Relaxed surfaces of BAl10Ga6 (R3m)

Miller indices refer to the conventional cell with roughly a = 5.8 Å, c = 28.7 Å. A slab's termination, or an adsorbate's site, needn't be the most stable one. Unless it was free, the lattice is the bulk crystal's, which may come from another functional.

A (0001) slab (10 Al, 1 B and 6 Ga atoms), relaxed in r2SCAN with the first 9 atoms held:
17
Lattice="5.7351 0 0 -2.8675 4.9667 0 0 0 21.1313" pbc="T T F"
Ga 0 3.311 5.56
Al 1.472 0.85 5.657
Al 4.263 0.85 5.657
Al 2.868 3.267 5.657
B 0 0 7.032
Al 0 1.708 8.309
Ga 2.868 1.656 8.322
Al -1.388 4.113 8.309
Al 1.388 4.113 8.309
Al 2.868 0.007 10.634
Al 1.44 2.48 10.634
Al 4.295 2.48 10.634
Al 0 0 10.669
Ga 1.429 0.825 13.01
Ga 4.306 0.825 13.01
Ga 0 3.311 13.002
Ga 2.868 3.316 13.01

A (0001) slab (10 Al, 1 B and 6 Ga atoms), relaxed in r2SCAN with the first 8 atoms held:
17
Lattice="5.7351 0 0 -2.8675 4.9667 0 0 0 21.1313" pbc="T T F"
Ga 1.43 0.826 5.667
Ga 4.305 0.826 5.667
Ga 0 3.311 5.669
Ga 2.868 3.316 5.667
Al 0 0 8.004
Al 2.868 0 8.039
Al -1.433 2.484 8.039
Al 1.433 2.484 8.039
Al 0 1.722 10.35
Ga 2.868 1.656 10.425
Al -1.376 4.106 10.35
Al 1.376 4.106 10.35
B 0 0 11.615
Al 1.461 0.843 13.021
Al 4.274 0.843 13.021
Al 2.868 3.28 13.021
Ga 0 3.311 13.096

A (0001) slab with H added as an adsorbate (30 Al, 3 B, 18 Ga and 1 H atoms), relaxed in r2SCAN with the first 24 atoms held:
52
Lattice="0 9.9334 0 -8.6026 4.9667 0 0 0 21.1313" pbc="T T F"
Ga -1.43 0.826 5.667
Ga -5.735 3.311 5.669
Ga -2.868 3.316 5.667
Ga 0 3.311 5.669
Ga -7.173 5.792 5.667
Ga -4.297 5.792 5.667
Ga -1.438 5.792 5.667
Ga -5.735 8.282 5.667
Ga -2.868 8.278 5.669
Ga 0 8.282 5.667
Ga -7.165 10.759 5.667
Ga -4.305 10.759 5.667
Al 0 0 8.004
Al -4.302 2.484 8.039
Al -1.433 2.484 8.039
Al -5.735 4.966 8.039
Al -2.868 4.967 8.004
Al 0 4.966 8.039
Al -7.169 7.45 8.039
Al -4.301 7.45 8.039
Al -1.434 7.45 8.039
Al -5.735 9.933 8.004
Al -2.868 9.933 8.039
Al -7.168 12.417 8.039
Ga -5.732 6.621 10.184
Ga -8.572 11.599 10.194
Ga -2.86 11.557 10.193
Al -0.003 1.702 10.296
Al -4.373 4.212 10.305
Al -2.964 6.648 10.306
Al -7.211 9.086 10.296
Al -4.233 9.13 10.299
Al -7.155 14.001 10.299
Al -1.409 4.124 10.375
Al -1.475 8.984 10.415
Al -5.648 11.686 10.417
B -8.574 4.997 11.63
B -5.748 9.893 11.632
B -2.869 4.968 11.765
Al -3.219 2.96 12.507
Al -1.306 6.273 12.512
Al -6.789 5.711 12.61
Al -5.471 7.988 12.608
Al -1.701 10.775 12.709
Al -7.318 10.985 12.706
Ga -8.466 8.198 12.822
Ga -2.857 8.44 13.133
Ga -5.872 13.153 13.135
Al -4.145 5.703 13.342
Al -0.048 8.596 13.354
Al -4.6 10.644 13.356
H -3.778 5.487 14.879

A (0001) slab with H added as an adsorbate (30 Al, 3 B, 18 Ga and 1 H atoms), relaxed in r2SCAN with the first 24 atoms held:
52
Lattice="0 9.9334 0 -8.6026 4.9667 0 0 0 21.1313" pbc="T T F"
Ga -1.43 0.826 5.667
Ga -5.735 3.311 5.669
Ga -2.868 3.316 5.667
Ga 0 3.311 5.669
Ga -7.173 5.792 5.667
Ga -4.297 5.792 5.667
Ga -1.438 5.792 5.667
Ga -5.735 8.282 5.667
Ga -2.868 8.278 5.669
Ga 0 8.282 5.667
Ga -7.165 10.759 5.667
Ga -4.305 10.759 5.667
Al 0 0 8.004
Al -4.302 2.484 8.039
Al -1.433 2.484 8.039
Al -5.735 4.966 8.039
Al -2.868 4.967 8.004
Al 0 4.966 8.039
Al -7.169 7.45 8.039
Al -4.301 7.45 8.039
Al -1.434 7.45 8.039
Al -5.735 9.933 8.004
Al -2.868 9.933 8.039
Al -7.168 12.417 8.039
Ga -8.573 11.606 10.186
Ga -2.864 1.673 10.325
Al -7.092 4.1 10.314
Al -4.307 4.135 10.348
Al -1.425 4.086 10.316
Ga -5.719 6.616 10.325
Al -8.599 6.708 10.298
Al -2.909 6.657 10.316
Al -1.483 9.046 10.322
Al -7.245 9.093 10.322
Al -4.225 9.066 10.298
Al -5.731 11.675 10.314
B -8.597 4.987 11.536
B -5.714 9.928 11.536
B -2.819 4.995 11.719
Al -1.06 6.01 12.491
Al -1.433 1.038 12.873
Al -7.059 5.778 12.883
Al -5.553 8.174 12.873
Al -4.261 10.865 12.883
Ga -8.373 8.212 13.029
Ga -2.809 8.509 13.029
Ga -5.968 13.11 12.955
Al -3.007 3.334 13.101
Al -4.352 5.662 13.101
Al -0.074 8.484 13.179
Al -7.027 10.594 13.179
H -3.648 4.516 14.321

A (0001) slab with N added as an adsorbate (30 Al, 3 B, 18 Ga and 1 N atoms), relaxed in r2SCAN with the first 24 atoms held:
52
Lattice="0 9.9334 0 -8.6026 4.9667 0 0 0 21.1313" pbc="T T F"
Ga -1.43 0.826 5.667
Ga -5.735 3.311 5.669
Ga -2.868 3.316 5.667
Ga 0 3.311 5.669
Ga -7.173 5.792 5.667
Ga -4.297 5.792 5.667
Ga -1.438 5.792 5.667
Ga -5.735 8.282 5.667
Ga -2.868 8.278 5.669
Ga 0 8.282 5.667
Ga -7.165 10.759 5.667
Ga -4.305 10.759 5.667
Al 0 0 8.004
Al -4.302 2.484 8.039
Al -1.433 2.484 8.039
Al -5.735 4.966 8.039
Al -2.868 4.967 8.004
Al 0 4.966 8.039
Al -7.169 7.45 8.039
Al -4.301 7.45 8.039
Al -1.434 7.45 8.039
Al -5.735 9.933 8.004
Al -2.868 9.933 8.039
Al -7.168 12.417 8.039
Ga -5.74 6.594 10.223
Ga -2.863 11.561 10.223
Al -1.393 4.121 10.312
Al -4.353 4.163 10.303
Ga 0 6.621 10.324
Al -1.518 9.048 10.334
Al -7.21 9.088 10.312
Al -4.25 9.13 10.303
Al -7.085 14.015 10.334
Al 0 1.759 10.38
Al -2.914 6.698 10.426
Al -5.688 11.664 10.426
B 0 9.923 11.549
B -2.861 4.914 11.674
B -5.741 9.881 11.674
Al -3.158 2.953 12.565
Al -5.445 7.92 12.565
Al -7.049 5.766 12.875
Al -1.409 5.912 12.944
Al -1.553 10.733 12.875
Al -7.194 10.879 12.944
Al 0 8.373 13.05
Ga 0 3.041 13.153
Ga -2.824 8.224 13.228
Ga -5.779 13.191 13.228
Al -4.19 5.6 13.287
Al -4.413 10.567 13.287
N 0 4.893 13.493

A (0001) slab with N added as an adsorbate (30 Al, 3 B, 18 Ga and 1 N atoms), relaxed in r2SCAN with the first 24 atoms held:
52
Lattice="0 9.9334 0 -8.6026 4.9667 0 0 0 21.1313" pbc="T T F"
Ga -1.43 0.826 5.667
Ga -5.735 3.311 5.669
Ga -2.868 3.316 5.667
Ga 0 3.311 5.669
Ga -7.173 5.792 5.667
Ga -4.297 5.792 5.667
Ga -1.438 5.792 5.667
Ga -5.735 8.282 5.667
Ga -2.868 8.278 5.669
Ga 0 8.282 5.667
Ga -7.165 10.759 5.667
Ga -4.305 10.759 5.667
Al 0 0 8.004
Al -4.302 2.484 8.039
Al -1.433 2.484 8.039
Al -5.735 4.966 8.039
Al -2.868 4.967 8.004
Al 0 4.966 8.039
Al -7.169 7.45 8.039
Al -4.301 7.45 8.039
Al -1.434 7.45 8.039
Al -5.735 9.933 8.004
Al -2.868 9.933 8.039
Al -7.168 12.417 8.039
Ga -2.868 1.656 10.197
Al -0.011 1.737 10.338
Al -4.366 4.089 10.338
Al -1.369 4.089 10.338
Al -4.226 9.074 10.338
Al -1.509 9.074 10.338
Al -5.725 11.67 10.338
Al -7.111 4.105 10.378
Ga -5.735 6.622 10.397
Ga 0 6.622 10.397
Al -2.868 6.689 10.378
Al -7.227 9.072 10.378
B -0.039 0.023 11.567
B -2.868 4.921 11.567
B -5.696 9.956 11.567
Al -7.165 5.805 13.009
Al -4.312 5.793 13.009
Al -1.423 5.793 13.009
Al -5.728 8.269 13.009
Al -0.007 8.269 13.009
Al -7.173 10.771 13.009
Al -1.294 0.747 13.234
Ga -5.841 3.372 13.174
Al -2.868 3.473 13.234
Ga -2.868 8.155 13.174
Ga -8.496 8.339 13.174
Al -4.441 10.68 13.234
N -2.868 1.656 13.333

A (0001) slab (30 Al, 3 B and 18 Ga atoms), relaxed in r2SCAN with the first 24 atoms held:
51
Lattice="0 9.9334 0 -8.6026 4.9667 0 0 0 21.1313" pbc="T T F"
Ga -1.43 0.826 5.667
Ga -5.735 3.311 5.669
Ga -2.868 3.316 5.667
Ga 0 3.311 5.669
Ga -7.173 5.792 5.667
Ga -4.297 5.792 5.667
Ga -1.438 5.792 5.667
Ga -5.735 8.282 5.667
Ga -2.868 8.278 5.669
Ga 0 8.282 5.667
Ga -7.165 10.759 5.667
Ga -4.305 10.759 5.667
Al 0 0 8.004
Al -4.302 2.484 8.039
Al -1.433 2.484 8.039
Al -5.735 4.966 8.039
Al -2.868 4.967 8.004
Al 0 4.966 8.039
Al -7.169 7.45 8.039
Al -4.301 7.45 8.039
Al -1.434 7.45 8.039
Al -5.735 9.933 8.004
Al -2.868 9.933 8.039
Al -7.168 12.417 8.039
Ga -5.717 6.619 10.217
Ga 0 6.645 10.216
Ga -2.886 11.585 10.217
Al 0 1.698 10.317
Al -1.391 4.115 10.331
Al -4.387 4.171 10.348
Al -7.211 9.082 10.331
Al -4.215 9.138 10.348
Al -2.928 6.686 10.354
Al -1.453 9.029 10.354
Al -5.675 11.653 10.354
Al -7.149 13.996 10.354
B 0 0.039 11.676
B -2.84 4.953 11.67
B -5.762 9.92 11.67
Al -3.131 3.025 12.643
Al -5.471 7.992 12.643
Al -6.794 5.714 12.666
Al -1.316 6.165 12.661
Al -1.808 10.681 12.666
Al -7.287 11.132 12.661
Ga 0 3.278 12.837
Ga -5.739 3.315 13.285
Ga -2.864 8.281 13.285
Al -4.052 5.658 13.356
Al 0 8.573 13.365
Al -4.55 10.625 13.356
